Relaxed structures from a DFT study of a Si vacancy near the interface of Si3N4 on Si(001)

They can include metastable forms and reference structures, such as a clean host or a free molecule. Learned potentials proposed many of the starting structures, and made any amorphous part.

A periodic cell (H18N72Si162, charge -2), relaxed in r2SCAN:
252
Lattice="11.5491 0 0 0 11.5491 0 0.5542 0.4135 28.1478" pbc="T T T"
N 6.869 3.592 0.028
N 11.406 5.078 0.102
Si 6.558 9.006 0.092
N 6.499 10.696 0.09
H 0.16 6.019 0.328
N 4.044 3.937 0.477
N 4.137 0.222 0.584
Si 9.662 0.326 0.712
Si 9.924 4.667 1.023
Si 9.645 9.075 1.143
Si 2.481 3.472 1.169
Si 5.652 3.824 1.232
Si 2.813 7.737 1.34
Si 2.534 11.496 1.253
Si 5.623 11.414 1.438
Si 5.202 7.854 1.561
Si 9.928 2.264 2.225
Si 2.117 5.669 2.358
Si 9.765 6.574 2.406
Si 5.905 5.827 2.517
Si 5.989 1.92 2.575
Si 2.128 9.617 2.608
Si 2.246 1.79 2.704
Si 5.793 9.664 2.967
Si 8.061 9.674 3.643
Si 11.478 9.731 3.558
Si 8.03 2.086 3.737
Si 0.16 6.028 3.715
Si 0.171 2.065 3.791
Si 7.901 6.023 3.787
Si 3.973 5.761 3.883
Si 4.134 1.905 4.047
Si 3.861 9.71 4.167
Si 7.931 4.029 5.101
Si 0.169 4.052 5.086
Si 0.195 7.934 5.108
Si 0.145 11.597 5.076
Si 7.941 11.616 5.064
Si 7.827 7.907 5.19
Si 4.045 3.903 5.287
Si 3.952 7.692 5.309
Si 4.011 11.623 5.469
Si 9.811 0.107 6.518
Si 2.052 3.988 6.542
Si 6.023 3.986 6.544
Si 9.824 4.016 6.504
Si 9.804 7.828 6.493
Si 1.985 0.141 6.617
Si 6.065 0.107 6.587
Si 2.017 7.803 6.598
Si 5.942 7.793 6.579
Si 2.033 2.088 7.937
Si 5.993 2.067 7.917
Si 9.809 2.079 7.861
Si 2.058 5.891 7.941
Si 5.963 5.89 7.941
Si 9.809 5.928 7.899
Si 2.069 9.731 7.947
Si 5.973 9.717 7.941
Si 9.805 9.724 7.91
Si 4.015 2.098 9.243
Si 7.913 2.104 9.276
Si 11.681 2.106 9.307
Si 4.008 5.909 9.271
Si 7.888 5.916 9.287
Si 11.706 5.902 9.31
Si 4.021 9.745 9.278
Si 7.886 9.708 9.309
Si 11.713 9.714 9.32
Si 4.002 4.016 10.649
Si 4.016 11.7 10.575
Si 7.89 11.699 10.58
Si 11.713 11.691 10.603
Si 7.881 4.027 10.681
Si 11.711 4.022 10.706
Si 4.014 7.814 10.672
Si 7.871 7.791 10.715
Si 11.725 7.789 10.721
Si 2.101 0.179 11.939
Si 5.949 0.198 11.905
Si 9.796 11.648 11.95
Si 5.915 4.053 12.018
Si 2.11 4.044 12.066
Si 9.796 4.042 12.066
Si 2.118 7.808 12.099
Si 5.916 7.806 12.079
Si 9.795 7.762 12.088
Si 9.805 2.037 13.254
Si 2.142 2.079 13.339
Si 5.883 2.103 13.3
Si 9.793 9.736 13.342
Si 2.073 9.832 13.317
Si 5.972 9.848 13.265
Si 5.881 5.889 13.537
Si 2.139 5.905 13.576
Si 9.801 5.895 13.572
Si 7.853 2.006 14.521
Si 11.726 2.01 14.586
Si 4.044 10.005 14.566
Si 7.859 9.724 14.669
Si 11.706 9.765 14.705
Si 4.024 2.178 14.779
Si 7.809 5.832 14.905
Si 11.762 5.91 14.97
Si 4.024 5.911 15.096
Si 7.849 11.708 15.919
Si 4.116 8.208 15.973
Si 11.641 11.714 16.016
Si 4.012 0.271 16.122
Si 7.869 3.732 16.069
Si 11.719 3.782 16.092
Si 7.767 7.853 16.144
Si 11.838 7.965 16.239
Si 3.997 3.797 16.561
H 9.613 9.778 17.125
Si 9.682 0.674 17.281
Si 9.798 3.151 17.282
Si 9.739 8.29 17.308
Si 2.355 8.676 17.399
Si 6.03 11.7 17.386
Si 1.988 11.786 17.4
Si 5.904 8.524 17.466
Si 6.176 3.22 17.64
Si 1.81 3.313 17.733
N 6.073 10.13 18.18
N 2.109 10.245 18.263
N 1.624 1.643 18.481
N 6.286 1.551 18.454
N 2.769 7.444 18.565
H 6.375 6.671 18.817
N 5.655 7.387 18.759
N 9.81 4.001 18.871
N 6.655 4.343 18.94
N 1.344 4.531 18.945
H 11.589 7.194 18.915
H 6.806 10.092 18.899
N 4.021 5.115 19.441
Si 4.177 6.848 19.428
N 11.132 9.895 19.441
Si 9.928 11.16 19.4
Si 1.356 7.346 19.561
Si 9.822 8.718 19.615
Si 8.232 4.077 19.674
Si 11.335 4.255 19.762
Si 1.245 10.154 19.799
Si 0.783 1.374 20.053
N 8.748 10.083 20.119
N 10.668 0.876 20.226
Si 6.42 1.696 20.216
Si 5.374 4.314 20.186
Si 2.476 4.904 20.274
H 10.048 1.655 20.418
N 7.827 2.633 20.616
N 1.633 8.743 20.569
N 5.106 2.716 20.689
N 0.506 2.931 20.662
N 1.746 6.341 20.833
N 1.593 11.544 20.806
H 4.016 10.287 20.855
N 9.302 7.77 20.987
H 6.145 8.691 21.021
N 8.4 5.062 21.086
N 4.152 7.185 21.202
N 10.956 5.079 21.268
N 5.991 0.574 21.498
H 6.531 5.797 21.611
Si 2.573 7.737 21.562
Si 8.361 9.228 21.609
N 5.785 5.115 21.662
Si 9.602 6.166 21.695
N 6.632 9.233 21.733
N 3.1 4.385 21.819
N 3.995 10.408 21.869
Si 8.304 3.603 22.001
Si 11.254 3.501 22.052
Si 4.883 1.811 22.152
Si 4.295 5.715 22.23
Si 2.66 11.481 22.231
Si 5.705 10.583 22.294
N 3.168 1.59 22.355
N 9.789 2.791 22.383
H 11.602 8.813 22.567
Si 2.51 3.122 22.85
H 11.011 11.621 22.781
N 11.309 7.99 23.083
N 2.405 8.094 23.146
N 0.825 3.069 23.227
N 8.976 9.558 23.229
N 9.293 6.436 23.425
N 7.999 3.83 23.708
N 8.22 0.967 23.843
N 5.44 2.056 23.802
N 2.103 10.852 23.796
N 10.893 11.56 23.791
Si 9.109 2.432 23.912
N 4.232 5.96 23.929
Si 9.818 8.107 23.867
Si 1.102 7.45 23.981
N 6.052 10.838 23.995
N 1.364 5.804 24.114
H 4.444 7.942 24.232
Si 9.231 11.105 24.177
Si 6.583 0.9 24.433
N 3.094 3.547 24.38
Si 2.669 9.265 24.351
Si 8.395 5.347 24.496
H 0.612 5.289 24.569
N 4.311 8.838 24.688
Si 2.837 5.219 24.765
Si 0.807 11.573 24.756
Si 11.986 2.773 24.857
N 7.051 6.327 24.895
Si 5.509 5.662 25.043
N 10.28 2.538 25.078
Si 4.477 2.811 25.08
Si 5.57 9.783 25.296
N 1.401 8.457 25.368
N 1.312 1.514 25.521
N 10.087 8.433 25.585
N 5.249 4.155 25.797
N 8.794 10.865 25.837
N 11.944 4.107 25.925
N 9.118 4.906 26.017
N 11.903 10.747 26.112
N 6.557 1.04 26.163
N 3.934 1.754 26.322
Si 10.3 3.738 26.277
N 6.977 8.872 26.273
Si 11.652 9.085 26.319
Si 8.814 9.271 26.398
N 2.825 5.353 26.498
Si 6.784 7.118 26.462
N 4.72 10.606 26.493
N 5.215 6.529 26.591
Si 7.973 0.423 27.009
Si 5.036 0.643 27.018
Si 2.317 1.743 26.95
H 4.064 10.041 27.018
Si 4.454 5.073 27.093
Si 1.418 4.603 27.185
H 10.245 3.286 27.662
Si 8.608 5.141 27.7
N 7.852 6.659 27.676
N 9.025 1.366 27.842
Si 12.009 11.144 27.792
N 2.06 3.204 27.944
N 2.052 11.908 27.983
H 7.755 3.037 28.096
H 8.428 7.393 28.094
H 2.982 8.299 28.051
N 8.831 9.122 28.107
N 11.558 9.398 28.07

A periodic cell (H18N72Si162, charge -2), relaxed in r2SCAN:
252
Lattice="11.5491 0 0 0 11.5491 0 0.5542 0.4135 28.1478" pbc="T T T"
N 6.876 3.633 0.022
Si 6.513 9.008 0.038
N 11.426 5.135 0.075
N 8.257 8.722 0.053
N 6.488 10.702 0.112
Si 9.687 0.755 0.513
N 4.045 3.979 0.477
N 4.127 0.243 0.598
N 10.217 10.525 0.903
Si 9.948 4.766 0.992
Si 2.489 3.526 1.181
Si 5.66 3.861 1.212
Si 2.787 7.764 1.342
Si 2.54 11.549 1.313
Si 5.615 11.443 1.433
Si 5.176 7.87 1.53
Si 9.33 9.11 1.5
Si 9.936 2.462 2.213
Si 2.11 5.703 2.355
Si 9.806 6.637 2.416
Si 5.9 5.857 2.506
Si 5.994 1.957 2.56
Si 2.101 9.642 2.623
Si 2.278 1.855 2.735
Si 5.726 9.68 2.93
Si 8.004 9.712 3.571
Si 8.044 2.174 3.704
Si 0.19 6.073 3.742
Si 11.503 9.727 3.695
Si 0.182 2.116 3.778
Si 7.917 6.041 3.75
Si 3.977 5.789 3.881
Si 4.166 1.953 4.064
Si 3.837 9.728 4.193
Si 8.017 0.136 5
Si 0.186 0.1 5.094
Si 0.19 4.085 5.096
Si 7.947 4.074 5.107
Si 7.918 7.919 5.141
Si 0.267 7.932 5.189
Si 4.068 3.945 5.3
Si 3.986 7.707 5.316
Si 4.038 0.107 5.465
Si 6.114 0.12 6.541
Si 9.848 0.135 6.515
Si 6.048 4.029 6.547
Si 9.845 4.045 6.506
Si 9.853 7.846 6.511
Si 6.001 7.85 6.537
Si 2.024 0.178 6.63
Si 2.077 4.014 6.551
Si 2.086 7.807 6.651
Si 2.066 2.117 7.947
Si 6.039 2.086 7.889
Si 9.83 2.105 7.86
Si 6.015 5.942 7.922
Si 9.831 5.945 7.912
Si 6.016 9.75 7.926
Si 9.831 9.751 7.911
Si 2.1 5.896 7.972
Si 2.104 9.761 7.955
Si 4.059 2.111 9.229
Si 7.938 2.12 9.275
Si 11.707 2.121 9.306
Si 0.185 5.918 9.318
Si 4.061 5.934 9.27
Si 7.916 5.934 9.297
Si 0.192 9.733 9.321
Si 7.915 9.726 9.31
Si 4.061 9.769 9.272
Si 4.05 0.17 10.571
Si 7.914 0.165 10.581
Si 11.736 0.158 10.603
Si 4.053 4.03 10.638
Si 7.904 4.039 10.684
Si 11.735 4.034 10.708
Si 4.045 7.835 10.671
Si 7.896 7.808 10.721
Si 11.748 7.806 10.724
Si 2.129 0.189 11.932
Si 5.975 0.209 11.908
Si 9.82 11.657 11.949
Si 5.945 4.057 12.027
Si 9.82 4.048 12.067
Si 2.146 4.052 12.051
Si 2.145 7.819 12.096
Si 5.94 7.815 12.084
Si 9.819 7.771 12.093
Si 9.825 2.042 13.255
Si 2.168 2.087 13.333
Si 5.906 2.107 13.307
Si 9.813 9.745 13.342
Si 2.096 9.842 13.312
Si 5.994 9.856 13.266
Si 5.902 5.893 13.541
Si 2.165 5.907 13.569
Si 9.822 5.897 13.574
Si 7.875 2.005 14.524
Si 11.749 2.012 14.581
Si 4.063 10.008 14.565
Si 7.878 9.724 14.667
Si 11.728 9.768 14.699
Si 4.043 2.174 14.782
Si 7.829 5.827 14.908
Si 11.786 5.904 14.968
Si 4.042 5.907 15.099
Si 7.865 11.705 15.918
Si 4.128 8.206 15.966
Si 11.661 11.714 16.011
Si 4.025 0.265 16.127
Si 7.883 3.725 16.076
Si 11.734 3.773 16.095
Si 7.785 7.849 16.136
Si 11.853 7.964 16.23
Si 4.008 3.782 16.572
H 9.63 9.772 17.112
Si 9.7 0.664 17.276
Si 9.812 3.139 17.286
Si 9.754 8.286 17.302
Si 2.367 8.666 17.395
Si 6.046 11.685 17.388
Si 2 11.771 17.409
Si 5.917 8.508 17.457
Si 6.188 3.197 17.647
Si 1.814 3.281 17.743
N 6.09 10.112 18.171
N 2.115 10.232 18.264
N 6.299 1.53 18.461
N 1.632 1.615 18.498
N 2.779 7.406 18.531
N 5.659 7.355 18.731
H 6.402 6.67 18.834
N 9.819 3.969 18.881
N 6.665 4.313 18.946
H 11.596 7.146 18.875
H 6.821 10.075 18.894
N 1.344 4.49 18.951
N 4.025 5.076 19.432
Si 4.184 6.81 19.405
N 11.131 9.88 19.436
Si 9.929 11.145 19.397
Si 1.361 7.304 19.524
Si 9.815 8.706 19.612
Si 8.239 4.043 19.685
Si 11.341 4.22 19.784
Si 1.244 10.132 19.802
Si 0.785 1.343 20.078
N 8.739 10.07 20.098
N 10.667 0.86 20.22
Si 6.422 1.669 20.231
Si 5.379 4.284 20.188
Si 2.481 4.867 20.271
H 10.048 1.635 20.432
N 1.637 8.703 20.524
N 7.83 2.604 20.632
N 5.103 2.688 20.692
N 0.513 2.902 20.686
N 1.749 6.307 20.803
N 1.586 11.508 20.837
H 3.977 10.273 20.903
N 9.292 7.755 20.973
H 6.129 8.675 21.023
N 8.407 5.031 21.087
N 4.158 7.154 21.172
N 10.959 5.044 21.285
N 5.984 0.551 21.512
Si 2.575 7.702 21.521
H 6.534 5.77 21.611
Si 8.353 9.23 21.606
N 5.787 5.089 21.66
Si 9.602 6.149 21.692
N 6.621 9.223 21.726
N 3.097 4.357 21.822
N 3.978 10.399 21.916
Si 8.31 3.58 22.017
Si 11.255 3.462 22.079
Si 4.874 1.788 22.159
Si 4.294 5.693 22.22
Si 5.696 10.562 22.312
Si 2.636 11.463 22.294
N 3.161 1.568 22.372
N 9.786 2.757 22.41
H 11.553 8.809 22.571
Si 2.501 3.096 22.862
H 11.131 11.377 23.003
N 11.275 7.977 23.079
N 2.411 8.075 23.091
N 8.965 9.573 23.209
N 0.821 2.999 23.251
N 9.271 6.416 23.396
N 7.998 3.816 23.724
N 5.432 2.044 23.809
N 8.227 0.942 23.891
Si 9.101 2.414 23.945
N 4.232 5.942 23.916
Si 1.097 7.449 23.939
Si 9.774 8.093 23.883
N 2.104 10.825 23.874
N 6.051 10.824 24.008
N 10.917 11.427 23.997
N 1.358 5.794 24.074
H 4.498 7.925 24.212
Si 9.22 11.058 24.246
Si 2.699 9.219 24.318
Si 6.574 0.884 24.439
N 3.079 3.533 24.392
H 0.599 5.263 24.489
Si 8.398 5.352 24.488
Si 2.824 5.216 24.747
N 4.343 8.817 24.669
Si 11.988 2.687 24.886
N 7.051 6.333 24.893
Si 5.509 5.664 25.036
Si 0.817 11.398 24.981
N 10.274 2.515 25.113
Si 4.474 2.812 25.087
N 1.462 8.441 25.294
Si 5.56 9.783 25.318
N 1.27 1.426 25.63
N 9.95 8.343 25.555
N 5.247 4.159 25.797
N 11.977 4.068 25.907
N 8.806 10.877 25.926
N 9.136 4.923 26.012
N 6.508 1.012 26.163
N 3.916 1.78 26.348
Si 10.324 3.761 26.265
N 6.955 8.899 26.331
N 12.004 10.542 26.425
N 2.825 5.372 26.477
Si 6.786 7.135 26.45
Si 8.89 9.264 26.46
N 4.673 10.601 26.501
N 5.214 6.54 26.579
Si 11.89 8.778 26.592
Si 7.928 0.45 27.027
Si 4.997 0.639 27.022
Si 2.316 1.795 27.009
H 3.982 10.045 26.988
Si 4.449 5.092 27.08
Si 1.418 4.634 27.168
H 10.291 3.388 27.676
Si 8.612 5.178 27.687
N 7.84 6.684 27.68
N 8.823 1.535 27.866
Si 11.921 11.505 27.862
N 2.062 3.27 27.977
N 2.038 0.47 28.095
H 7.767 3.069 28.076
H 12.032 6.565 28.073
H 8.421 7.423 28.086
H 2.937 8.338 28.059

A periodic cell (H18N72Si162, charge -1, net moment 1 μB), relaxed in r2SCAN:
252
Lattice="11.5491 0 0 0 11.5491 0 0.5542 0.4135 28.1478" pbc="T T T"
N 6.865 3.595 0.018
N 8.293 8.694 0.019
N 11.407 5.096 0.08
Si 6.562 9.005 0.109
N 6.53 10.699 0.114
H 0.181 6.024 0.324
N 4.041 3.932 0.475
N 4.132 0.225 0.583
Si 9.696 0.578 0.645
Si 9.931 4.672 0.989
Si 2.481 3.466 1.165
Si 5.65 3.819 1.219
Si 9.662 8.783 1.244
Si 2.817 7.713 1.315
Si 2.534 11.5 1.266
Si 5.618 11.42 1.433
Si 5.196 7.835 1.542
Si 9.951 2.381 2.214
Si 2.127 5.655 2.35
Si 9.781 6.503 2.424
Si 5.903 5.816 2.505
Si 5.993 1.922 2.565
Si 2.171 9.597 2.586
Si 2.264 1.793 2.709
Si 5.758 9.653 2.935
Si 11.546 9.701 3.525
Si 8.027 9.658 3.55
Si 8.044 2.106 3.704
Si 0.189 6.013 3.72
Si 0.185 2.076 3.774
Si 7.893 6 3.776
Si 3.98 5.751 3.879
Si 4.15 1.906 4.048
Si 3.862 9.695 4.185
Si 0.147 11.595 5.039
Si 7.987 11.617 4.999
Si 0.182 4.044 5.092
Si 7.941 4.021 5.101
Si 0.212 7.917 5.103
Si 7.868 7.899 5.147
Si 4.055 3.9 5.288
Si 3.967 7.675 5.308
Si 4.025 11.621 5.46
Si 2.066 3.982 6.543
Si 6.035 3.982 6.539
Si 9.835 4.01 6.502
Si 9.823 7.824 6.482
Si 6.095 11.636 6.547
Si 9.827 11.643 6.494
Si 1.991 0.13 6.594
Si 2.036 7.797 6.598
Si 5.97 7.8 6.551
Si 9.82 2.067 7.848
Si 6.018 2.05 7.893
Si 2.04 2.074 7.925
Si 2.068 5.885 7.94
Si 5.989 5.895 7.923
Si 9.821 5.923 7.893
Si 2.078 9.729 7.937
Si 5.994 9.714 7.924
Si 9.817 9.719 7.899
Si 4.031 2.079 9.22
Si 7.926 2.092 9.267
Si 11.69 2.094 9.299
Si 4.028 5.911 9.256
Si 7.902 5.912 9.283
Si 11.716 5.897 9.306
Si 4.037 9.742 9.262
Si 7.9 9.701 9.302
Si 11.723 9.709 9.314
Si 4.019 4.007 10.626
Si 4.028 11.692 10.568
Si 7.901 11.69 10.577
Si 11.721 11.683 10.6
Si 7.892 4.018 10.672
Si 11.719 4.013 10.697
Si 4.026 7.812 10.663
Si 7.881 7.786 10.712
Si 11.733 7.785 10.718
Si 5.958 0.19 11.903
Si 9.805 11.641 11.95
Si 2.111 11.72 11.934
Si 5.925 4.043 12.01
Si 2.124 4.037 12.051
Si 9.805 4.034 12.061
Si 2.128 7.804 12.092
Si 5.925 7.801 12.075
Si 9.804 7.758 12.087
Si 9.813 2.03 13.254
Si 2.15 2.074 13.333
Si 5.891 2.095 13.297
Si 9.8 9.73 13.344
Si 2.08 9.826 13.316
Si 5.979 9.84 13.266
Si 5.887 5.881 13.531
Si 2.148 5.897 13.567
Si 9.808 5.888 13.569
Si 7.86 2 14.521
Si 11.734 2.006 14.586
Si 4.049 9.998 14.569
Si 7.865 9.717 14.672
Si 11.713 9.759 14.707
Si 4.029 2.171 14.778
Si 7.815 5.825 14.903
Si 11.77 5.903 14.967
Si 4.029 5.905 15.093
Si 7.854 11.703 15.921
Si 4.117 8.201 15.978
Si 11.647 11.709 16.018
Si 4.014 0.264 16.125
Si 7.872 3.725 16.07
Si 11.723 3.776 16.094
Si 7.771 7.845 16.147
Si 11.842 7.959 16.242
Si 3.999 3.79 16.562
H 9.616 9.77 17.131
Si 9.687 0.668 17.284
Si 9.8 3.147 17.285
Si 9.741 8.282 17.315
Si 2.355 8.671 17.407
Si 6.034 11.694 17.389
Si 1.991 11.78 17.408
Si 5.906 8.517 17.47
Si 6.178 3.213 17.644
Si 1.811 3.308 17.741
N 6.077 10.123 18.18
N 2.109 10.241 18.274
N 6.287 1.545 18.46
N 1.626 1.637 18.491
N 2.768 7.443 18.576
H 6.374 6.666 18.825
N 5.656 7.384 18.768
N 9.809 3.995 18.878
N 6.654 4.336 18.946
H 11.588 7.194 18.929
H 6.808 10.086 18.901
N 1.343 4.526 18.953
Si 4.177 6.846 19.437
Si 9.929 11.154 19.408
N 4.02 5.113 19.451
N 11.133 9.889 19.451
Si 1.357 7.344 19.575
Si 9.823 8.713 19.626
Si 8.231 4.072 19.68
Si 11.334 4.25 19.769
Si 1.245 10.149 19.811
Si 0.783 1.368 20.062
N 8.75 10.079 20.134
N 10.668 0.871 20.233
Si 6.417 1.69 20.222
Si 5.372 4.308 20.19
Si 2.475 4.901 20.282
H 10.047 1.652 20.413
N 7.823 2.629 20.625
N 1.634 8.741 20.585
N 5.102 2.709 20.695
N 0.502 2.926 20.67
N 1.745 6.337 20.846
N 1.59 11.538 20.824
H 3.997 10.263 20.888
N 9.306 7.769 21.004
H 6.148 8.689 21.03
N 8.399 5.058 21.094
N 4.15 7.181 21.215
N 10.954 5.072 21.279
N 5.988 0.569 21.511
H 6.528 5.793 21.612
Si 2.571 7.731 21.578
Si 8.36 9.226 21.623
N 5.786 5.107 21.668
Si 9.601 6.161 21.702
N 6.631 9.229 21.747
N 3.098 4.379 21.828
N 3.988 10.402 21.9
Si 8.299 3.599 22.007
Si 11.248 3.491 22.058
Si 4.877 1.806 22.157
Si 4.295 5.708 22.232
Si 5.702 10.579 22.304
Si 2.651 11.477 22.254
N 3.163 1.583 22.37
N 9.782 2.783 22.396
H 11.597 8.822 22.589
H 11.021 11.588 22.827
Si 2.504 3.116 22.853
N 11.307 8.002 23.111
N 0.82 3.054 23.232
N 2.404 8.096 23.165
N 8.966 9.553 23.256
N 9.295 6.435 23.436
N 7.993 3.829 23.718
N 5.43 2.05 23.813
N 2.097 10.848 23.834
N 10.889 11.539 23.837
N 8.218 0.962 23.873
Si 9.102 2.432 23.924
N 4.232 5.954 23.934
Si 9.813 8.105 23.887
Si 1.1 7.452 23.997
N 6.05 10.833 24.009
N 1.364 5.807 24.114
H 4.449 7.942 24.241
Si 9.224 11.096 24.204
Si 6.573 0.897 24.439
N 3.08 3.542 24.389
Si 2.672 9.261 24.373
H 0.609 5.281 24.548
Si 8.391 5.349 24.495
N 4.314 8.829 24.716
Si 2.835 5.217 24.763
Si 0.797 11.552 24.803
Si 11.985 2.763 24.86
N 7.049 6.33 24.904
Si 5.508 5.657 25.046
N 10.276 2.541 25.09
Si 4.463 2.807 25.086
Si 5.57 9.784 25.31
N 1.398 8.453 25.396
N 1.287 1.502 25.552
N 10.087 8.424 25.618
N 5.244 4.149 25.802
N 11.953 4.108 25.915
N 8.803 10.864 25.877
N 9.12 4.918 26.02
N 6.539 1.03 26.173
N 11.891 10.733 26.177
N 3.909 1.748 26.331
Si 10.309 3.759 26.265
N 6.992 8.876 26.311
Si 11.648 9.065 26.354
Si 8.829 9.268 26.441
N 2.827 5.355 26.499
Si 6.782 7.117 26.469
N 4.721 10.596 26.517
N 5.214 6.526 26.598
Si 7.96 0.427 27.008
Si 5.016 0.643 27.016
Si 2.292 1.739 26.97
H 4.062 10.027 27.033
Si 4.452 5.071 27.092
Si 1.422 4.607 27.175
H 10.288 3.344 27.663
Si 8.601 5.143 27.694
N 7.842 6.656 27.689
N 8.982 1.438 27.814
Si 11.969 11.124 27.856
N 2.047 3.209 27.953
H 2.976 8.283 28.031
N 2.004 11.917 28.033
H 7.747 3.039 28.066
H 8.413 7.384 28.116
N 11.534 9.382 28.14
